Relaxed structures: amorphous Fe78P12Ta10

A learned potential made each cell by melting and quenching, and DFT then relaxed it at 0 K.

A cell of the glass, with its volume free (Fe78P12Ta10), relaxed in r2SCAN:
100
Lattice="10.7772 0 0 0 10.7772 0 0 0 10.7772" pbc="T T T"
Fe 0.334 2.552 0.009
Fe 8.779 3.683 0.11
Fe 0.421 5.449 0.068
Fe 5.315 0.996 0.346
Fe 5.472 7.44 0.425
Fe 6.698 9.766 0.463
Fe 2.729 1.128 0.588
P 9.015 9.436 0.617
Fe 2.594 7.067 0.667
P 6.652 2.845 0.76
Ta 8.627 1.159 0.851
Fe 7.862 7.473 0.893
Fe 6.673 5.125 0.96
Fe 10.472 7.611 0.99
Fe 1.777 9.49 0.989
Fe 4.335 3.223 1.093
P 2.45 4.81 1.186
Fe 9.059 5.449 1.781
Fe 0.634 1.174 1.944
P 10.051 3.137 2.004
Fe 4.939 10.28 2.203
P 4.963 6.237 2.274
Fe 3.677 8.129 2.542
Fe 10.36 9.768 2.47
Fe 6.481 1.426 2.648
Fe 1.988 3.084 2.553
Fe 6.238 8.206 2.682
Fe 7.805 9.981 2.699
Fe 3.949 1.645 2.827
Ta 0.594 5.428 2.754
Fe 7.838 3.462 2.935
Fe 1.277 7.94 2.911
Fe 5.315 4.197 3.174
Fe 7.179 6.035 3.206
Fe 9.022 1.241 3.347
Ta 2.416 10.314 3.356
Ta 9.278 7.635 3.493
Fe 3.008 5.962 3.721
P 0.222 0.448 4.112
Fe 10.529 2.994 4.295
P 3.474 3.366 4.308
P 4.776 9.159 4.3
Fe 6.461 0.024 4.743
Fe 1.913 1.797 4.701
Fe 5.103 6.799 4.71
Fe 5.49 2.431 4.813
Fe 9.464 5.159 4.759
Fe 0.822 6.759 4.948
Fe 6.995 8.493 4.944
Fe 0.305 9.138 5
Fe 8.82 10.076 5.016
Fe 6.898 4.519 5.101
Fe 2.734 8.368 5.146
Fe 7.843 2.133 5.176
Fe 1.673 4.397 5.163
Fe 3.966 0.29 5.282
P 7.712 6.52 5.422
Fe 4.431 4.7 5.811
Fe 10.092 1.112 5.991
Fe 9.449 7.753 6.224
Fe 3.48 2.376 6.625
Fe 9.253 3.526 6.591
Fe 3.03 6.497 6.591
Ta 1.826 10.68 6.552
Fe 0.796 2.691 6.756
Fe 0.251 5.439 6.8
Fe 5.663 1.028 6.906
Ta 4.944 8.966 6.891
Fe 5.985 6.378 7.005
Fe 7.974 0.801 7.146
Fe 0.867 7.952 7.136
Ta 6.408 3.437 7.238
Fe 7.616 9.212 7.21
Fe 8.521 5.917 7.518
Fe 10.054 9.949 7.481
Fe 2.298 4.18 7.649
Fe 2.81 8.688 8.04
Fe 4.406 4.865 8.228
Fe 3.729 0.329 8.266
P 8.322 3.953 8.728
P 10.613 6.544 8.743
Ta 9.731 1.753 8.754
Fe 0.001 4.153 8.831
Fe 1.713 1.826 8.854
Fe 6.037 10.563 8.9
Fe 2.117 6.184 8.963
Fe 4.394 7.143 8.964
Fe 6.703 8.036 9.139
Ta 4.464 2.526 9.216
Fe 9.285 8.288 9.211
Fe 6.497 5.519 9.323
Fe 7.181 1.935 9.386
P 1.979 10.383 9.443
Fe 8.31 10.412 9.379
Fe 1.05 8.283 9.73
Fe 2.376 3.769 10.011
Fe 8.813 5.928 10.065
Ta 4.095 9.378 10.38
Fe 10.774 10.701 10.429
Fe 4.317 5.325 10.646

A cell of the glass, with its volume free (Fe78P12Ta10), relaxed in r2SCAN:
100
Lattice="10.7638 0 0 0 10.7638 0 0 0 10.7638" pbc="T T T"
Fe 2.079 9.881 0.21
Fe 9.298 1.137 0.316
Fe 7.743 7.006 0.284
P 3.023 7.766 0.316
Fe 9.188 9.071 0.272
Fe 4.461 9.601 0.27
Fe 2.712 3.706 0.47
Fe 9.508 5.077 0.476
Fe 3.426 1.116 0.71
Fe 5.324 3.237 0.709
Fe 6.878 9.607 0.662
P 5.965 5.59 0.754
Fe 10.744 3.124 0.885
Fe 1.211 5.508 1.085
Fe 3.739 5.779 1.207
Fe 0.465 0.524 1.476
Fe 10.138 6.965 1.53
Fe 6.437 1.111 1.963
Ta 8.115 3.299 2.07
Ta 5.689 7.689 2.214
Fe 1.686 2.383 2.381
Fe 7.814 5.869 2.411
Fe 8.368 8.303 2.403
Fe 2.983 8.414 2.434
Fe 4.741 10.344 2.487
Fe 8.932 10.668 2.452
Fe 4.103 2.317 2.688
Ta 0.319 8.885 2.671
Fe 2.473 10.762 2.665
Fe 5.344 4.789 2.781
Fe 10.454 4.566 2.863
Fe 9.979 2.022 3.07
P 3.694 6.493 3.35
Fe 1.377 6.624 3.31
Fe 2.499 4.341 3.449
Fe 6.809 9.8 3.423
P 6.204 2.765 3.587
Fe 9.549 6.666 3.928
Fe 0.538 0.326 4.069
Fe 4.602 8.699 4.471
Ta 7.862 1.146 4.626
Fe 7.219 4.727 4.566
Fe 7.261 7.598 4.551
Fe 9.109 9.38 4.638
Fe 5.182 0.774 4.654
Fe 2.821 1.543 4.691
Fe 0.793 2.868 4.688
Fe 2.09 9.328 4.721
Fe 4.468 3.639 4.813
Fe 5.307 6.198 4.834
Fe 9.213 3.572 5.048
P 0.625 5.165 5.12
Fe 0.459 7.545 5.36
Fe 2.872 6.184 5.467
Fe 10.126 1.291 5.811
Fe 6.466 9.555 5.833
Fe 6.427 2.878 5.982
Fe 2.427 3.843 6.116
Fe 9.492 5.886 6.264
Fe 0.15 9.814 6.342
P 7.09 6.206 6.377
Ta 3.791 10.138 6.582
Fe 8.498 8.091 6.707
Fe 4.082 2.163 6.84
Fe 1.656 1.357 6.896
Fe 5.12 4.78 6.889
Fe 5.147 7.657 6.876
Fe 8.437 10.476 6.874
Fe 2.289 8.002 6.983
Fe 6.119 0.746 7.18
Fe 8.337 2.065 7.208
Ta 10.721 3.51 7.35
Fe 7.943 4.395 7.4
Fe 1.176 5.792 7.504
P 10.76 7.749 7.548
P 3.589 6.163 7.769
Fe 10.215 0.908 8.246
Fe 1.471 9.984 8.381
Fe 2.62 3.864 8.459
Ta 6.221 2.927 8.62
Fe 6.533 6.132 8.645
Fe 9.627 9.263 8.608
Fe 5.793 9.49 8.556
Ta 9.292 6.056 8.836
Fe 3.615 0.31 8.916
Fe 3.448 8.625 8.954
Fe 7.794 0.306 9.256
P 7.667 8.403 9.282
Fe 9.188 3.08 9.48
P 3.932 2.461 9.645
Fe 4.661 4.85 9.63
Fe 0.59 4.57 9.697
Fe 2.58 6.056 9.731
Ta 1.316 1.829 9.815
Ta 0.647 7.7 10.087
Fe 5.584 0.784 10.246
Fe 7.402 4.55 10.24
Fe 5.319 7.484 10.158
P 0.054 10.37 10.152
P 7.34 2.2 10.737

A cell of the glass, with its volume free (Fe78P12Ta10), relaxed in r2SCAN:
100
Lattice="10.7708 0 0 0 10.7708 0 0 0 10.7708" pbc="T T T"
Fe 10.077 2.303 0.146
P 3.208 7.352 0.283
Fe 7.05 1.61 0.358
Fe 2.158 1.861 0.45
Fe 3.207 4.096 0.449
Fe 5.105 5.766 0.529
Fe 0.773 0.036 0.877
Fe 4.804 2.438 0.854
Fe 3.34 9.6 0.908
Fe 9.847 6.774 1.038
Fe 0.888 4.032 1.137
P 10.184 9.022 1.087
Fe 8.805 0.186 1.432
Fe 7.007 6.983 1.433
Ta 6.917 4.075 1.477
Fe 9.349 4.427 1.487
Fe 6.473 9.648 1.518
P 4.68 0.441 1.856
Fe 4.766 7.853 2.022
Fe 1.49 8.252 2.163
Fe 0.267 1.835 2.438
P 8.674 2.42 2.373
Ta 3.055 5.853 2.453
Fe 8.498 8.514 2.469
P 4.684 3.882 2.634
Fe 2.495 3.123 2.69
Fe 6.72 1.299 2.771
Fe 0.444 5.761 2.758
Ta 2.371 0.254 2.991
Fe 10.46 10.231 3.144
Fe 5.761 5.721 3.22
Ta 8.461 5.902 3.441
Fe 3.354 8.644 3.72
Fe 4.518 1.848 3.804
Fe 10.27 3.698 3.761
Fe 10.336 7.772 3.827
Fe 6.539 7.931 3.842
Fe 5.285 10.125 3.755
Fe 7.816 10.155 3.991
Fe 7.005 3.46 4.052
Fe 9.117 1.508 4.501
Fe 1.75 6.985 4.493
Fe 1.925 4.63 4.666
Fe 1.292 9.296 4.738
Fe 2.371 2.317 4.927
Fe 4.304 4.193 4.926
Fe 4.213 6.629 4.866
Fe 0.624 0.763 5.163
Fe 10.589 5.691 5.281
Fe 6.26 1.025 5.382
Fe 3.254 0.001 5.456
P 4.761 8.855 5.524
Fe 9.823 9.596 5.506
Fe 8.604 4.335 5.614
Fe 8.63 7.426 5.608
Ta 6.52 5.861 5.906
Fe 6.859 9.016 6.123
P 6.323 3.265 6.167
P 8.133 0.095 6.267
Ta 0.184 3.186 6.343
Fe 2.782 8.384 6.327
Fe 4.286 1.997 6.487
Fe 2.658 6.05 6.612
Fe 0.318 7.59 6.586
Fe 8.218 2.251 6.753
Fe 2.562 3.75 7.084
Fe 10.03 0.792 7.263
Fe 2.026 1.419 7.26
Fe 4.845 4.26 7.443
Fe 4.851 7.465 7.437
Fe 9.276 5.847 7.48
Ta 1.071 9.798 7.643
Fe 8.933 9.204 7.826
Ta 4.242 10.353 7.812
Fe 7.465 4.339 8.025
Fe 0.838 5.549 8.07
Fe 7.505 7.253 8.108
P 6.396 9.196 8.294
Ta 6.158 1.819 8.403
Fe 9.677 3.3 8.408
Fe 2.286 7.675 8.592
P 5.835 5.863 8.775
Fe 3.579 2.443 9.062
Ta 3.359 5.45 9.116
Fe 10.328 7.514 9.088
Fe 8.593 1.215 9.189
Fe 0.624 1.323 9.235
Fe 1.325 3.598 9.435
P 2.478 10.676 9.667
Fe 9.959 10.163 9.801
Fe 5.613 3.835 9.895
P 8.011 3.413 10.031
Fe 10.054 5.005 9.985
Fe 7.034 10.36 9.975
Fe 5.491 7.961 10.124
Fe 7.716 5.858 10.17
Fe 4.717 0.377 10.332
Fe 1.239 8.703 10.439
Fe 8.241 8.373 10.511
Fe 1.294 6.148 10.739
